Relaxed structures: Fm-3m Mg2Ge(111) on P63/mmc InSe(0001)

3 cells of Mg2Ge(111) on 4 of InSe(0001), with [11-2] along [11-20]; the film is strained by +3.6% and +3.6% in the plane and −1.5% along its normal. The learned potential PET-MAD placed the film on the substrate, for up to three pairs of terminations. DFT then relaxed up to 6 Å on each side of the interface, with the rest of the substrate held and the rest of the film rigid, and the same atoms of each slab alone.

The interface (21 Ge, 24 In, 42 Mg and 24 Se atoms), relaxed in r2SCAN+rVV10:
111
Lattice="8.0513 0 0 -4.0256 6.9726 0 0 0 61.44" pbc="T T F"
Se 0.006 2.33 6.671
Se 4.032 2.33 6.671
Se -2.006 5.816 6.671
Se 2.019 5.816 6.671
In 2.019 1.17 7.941
In 6.044 1.17 7.941
In 0.006 4.656 7.941
In 4.032 4.656 7.941
In 2.013 1.162 10.738
In 6.038 1.162 10.738
In 0 4.648 10.738
In 4.026 4.648 10.738
Se 0 2.324 12.006
Se 4.026 2.324 12.006
Se -2.013 5.81 12.006
Se 2.013 5.81 12.006
Se 2.013 1.162 15.135
Se 6.038 1.162 15.135
Se 0 4.648 15.135
Se 4.026 4.648 15.135
In 0 2.324 16.403
In 4.026 2.324 16.403
In -2.013 5.81 16.403
In 2.013 5.81 16.403
In 0 2.324 19.194
In 4.026 2.324 19.194
In -2.013 5.81 19.194
In 2.013 5.81 19.194
Se 2.013 1.162 20.461
Se 6.038 1.162 20.461
Se 0 4.648 20.461
Se 4.026 4.648 20.461
Se 0 2.324 23.59
Se 4.026 2.324 23.59
Se -2.013 5.81 23.59
Se 2.013 5.81 23.59
In 6.048 1.162 24.849
In 4.017 4.639 24.847
In -0.006 4.66 24.848
In 2.012 1.162 24.854
In 2.032 1.147 27.65
In 6.118 1.117 27.638
In 4.005 4.61 27.64
In 0.023 4.686 27.64
Se 4.096 2.238 28.932
Se 0.062 2.387 28.947
Se -2.071 5.793 28.945
Se 2.034 5.794 28.973
Mg 4.697 1.173 31.635
Mg 0.681 3.445 31.635
Mg -3.307 5.799 31.64
Ge 7.384 1.124 32.385
Ge 3.362 3.501 32.392
Ge -0.621 5.797 32.389
Mg 2.036 1.156 33.315
Mg -1.989 3.477 33.312
Mg 2.035 5.802 33.325
Mg -0.652 1.147 35.14
Mg 3.374 3.492 35.142
Mg -0.634 5.806 35.142
Ge -1.986 3.485 36.049
Ge 2.039 1.16 36.05
Ge 2.039 5.809 36.072
Mg 4.726 1.165 36.945
Mg 0.7 3.489 36.945
Mg -3.325 5.814 36.945
Mg 2.043 1.164 38.775
Mg -1.983 3.488 38.775
Mg 2.043 5.812 38.775
Ge 4.727 1.165 39.662
Ge 0.701 3.489 39.662
Ge -3.324 5.813 39.662
Mg -0.642 1.165 40.551
Mg 3.384 3.489 40.551
Mg -0.642 5.814 40.551
Mg 4.727 1.164 42.381
Mg 0.701 3.488 42.381
Mg -3.325 5.812 42.381
Ge -0.64 1.165 43.269
Ge 3.385 3.489 43.269
Ge -0.64 5.813 43.269
Mg 2.042 1.165 44.158
Mg -1.984 3.489 44.158
Mg 2.042 5.814 44.158
Mg -0.641 1.164 45.988
Mg 3.385 3.488 45.988
Mg -0.641 5.812 45.988
Ge 2.043 1.165 46.876
Ge -1.982 3.489 46.876
Ge 2.043 5.813 46.876
Mg 4.726 1.165 47.765
Mg 0.7 3.489 47.765
Mg -3.325 5.814 47.765
Mg 2.043 1.164 49.595
Mg -1.983 3.488 49.595
Mg 2.043 5.812 49.595
Ge 4.725 1.165 50.467
Ge 0.7 3.489 50.467
Ge -3.326 5.813 50.467
Mg -0.641 1.164 51.387
Mg 3.384 3.488 51.387
Mg -0.641 5.812 51.387
Mg 4.724 1.161 53.178
Mg 0.699 3.485 53.178
Mg -3.327 5.809 53.178
Ge -0.647 1.158 54.156
Ge 3.378 3.482 54.156
Ge -0.647 5.807 54.156
Mg 2.036 1.16 54.77
Mg -1.99 3.484 54.77
Mg 2.036 5.808 54.77

The strained slab of Fm-3m Mg2Ge(111) alone (21 Ge and 42 Mg atoms), relaxed in r2SCAN+rVV10:
63
Lattice="8.0513 0 0 -4.0256 6.9726 0 0 0 38.4" pbc="T T F"
Mg 4.718 1.151 7.699
Mg 0.689 3.475 7.697
Mg -3.336 5.802 7.7
Ge -0.653 1.15 8.317
Ge 3.373 3.473 8.317
Ge -0.652 5.798 8.317
Mg 2.032 1.153 9.295
Mg -1.992 3.477 9.295
Mg 2.032 5.797 9.296
Mg -0.652 1.15 11.085
Mg 3.376 3.476 11.085
Mg -0.651 5.8 11.085
Ge 2.031 1.152 12.004
Ge -1.994 3.476 12.004
Ge 2.031 5.8 12.004
Mg 4.715 1.151 12.878
Mg 0.69 3.476 12.878
Mg -3.336 5.8 12.878
Mg 2.033 1.15 14.708
Mg -1.993 3.474 14.708
Mg 2.033 5.799 14.708
Ge 4.717 1.151 15.596
Ge 0.691 3.475 15.596
Ge -3.334 5.799 15.596
Mg -0.652 1.151 16.485
Mg 3.374 3.476 16.485
Mg -0.652 5.8 16.485
Mg 4.716 1.15 18.315
Mg 0.691 3.474 18.315
Mg -3.335 5.799 18.315
Ge -0.651 1.151 19.203
Ge 3.375 3.475 19.203
Ge -0.651 5.799 19.203
Mg 2.032 1.151 20.092
Mg -1.994 3.476 20.092
Mg 2.032 5.8 20.092
Mg -0.651 1.15 21.922
Mg 3.374 3.474 21.922
Mg -0.651 5.799 21.922
Ge 2.033 1.151 22.809
Ge -1.993 3.475 22.809
Ge 2.033 5.799 22.809
Mg 4.715 1.151 23.698
Mg 0.69 3.476 23.698
Mg -3.336 5.8 23.698
Mg 2.033 1.15 25.528
Mg -1.993 3.474 25.528
Mg 2.033 5.799 25.528
Ge 4.715 1.151 26.4
Ge 0.69 3.475 26.4
Ge -3.336 5.799 26.4
Mg -0.652 1.15 27.32
Mg 3.374 3.474 27.32
Mg -0.652 5.798 27.32
Mg 4.714 1.147 29.112
Mg 0.688 3.471 29.112
Mg -3.337 5.796 29.112
Ge -0.657 1.145 30.09
Ge 3.368 3.469 30.09
Ge -0.657 5.793 30.09
Mg 2.026 1.146 30.703
Mg -2 3.47 30.703
Mg 2.026 5.795 30.703
